Relaxed crystal structures

ZrCoP (P-62m), relaxed in r2SCAN:
{"group": "P-62m", "cell": {"a": 6.257, "c": 3.718}, "sites": [["Zr", "3f", 0.4125, 0, 0], ["Co", "3g", 0.7563, 0, 0.5], ["P", "1a", 0, 0, 0], ["P", "2d", "1/3", "2/3", 0.5]]}

ZrFeP (P-62m), no spin, relaxed in r2SCAN:
{"group": "P-62m", "cell": {"a": 6.232, "c": 3.708}, "sites": [["Zr", "3f", 0.4164, 0, 0], ["Fe", "3g", 0.7631, 0, 0.5], ["P", "1a", 0, 0, 0], ["P", "2d", "1/3", "2/3", 0.5]]}

VCoP (P-62m), relaxed in r2SCAN:
{"group": "P-62m", "cell": {"a": 5.785, "c": 3.525}, "sites": [["V", "3f", 0.412, 0, 0], ["Co", "3g", 0.7469, 0, 0.5], ["P", "1a", 0, 0, 0], ["P", "2d", "1/3", "2/3", 0.5]]}

ScFeP (P-62m), relaxed in r2SCAN:
{"group": "P-62m", "cell": {"a": 6.441, "c": 3.543}, "sites": [["Sc", "3f", 0.4079, 0, 0], ["Fe", "3g", 0.7563, 0, 0.5], ["P", "1a", 0, 0, 0], ["P", "2d", "1/3", "2/3", 0.5]]}

Mo3Fe3SiP2 (P-62m), relaxed in r2SCAN:
{"group": "P-62m", "cell": {"a": 5.879, "c": 3.759}, "sites": [["Mo", "3f", 0.428, 0, 0], ["Fe", "3g", 0.7536, 0, 0.5], ["Si", "1a", 0, 0, 0], ["P", "2d", "1/3", "2/3", 0.5]]}

Mo3Fe3GeP2 (P-62m), relaxed in r2SCAN:
{"group": "P-62m", "cell": {"a": 5.898, "c": 3.818}, "sites": [["Mo", "3f", 0.4376, 0, 0], ["Fe", "3g", 0.7464, 0, 0.5], ["Ge", "1a", 0, 0, 0], ["P", "2d", "1/3", "2/3", 0.5]]}

MoFeP (P4/nmm), relaxed in r2SCAN:
{"group": "P4/nmm", "origin": 2, "cell": {"a": 3.548, "c": 5.81}, "sites": [["Fe", "2a", 0.75, 0.25, 0], ["Mo", "2c", 0.25, 0.25, 0.6482], ["P", "2c", 0.25, 0.25, 0.2296]]}
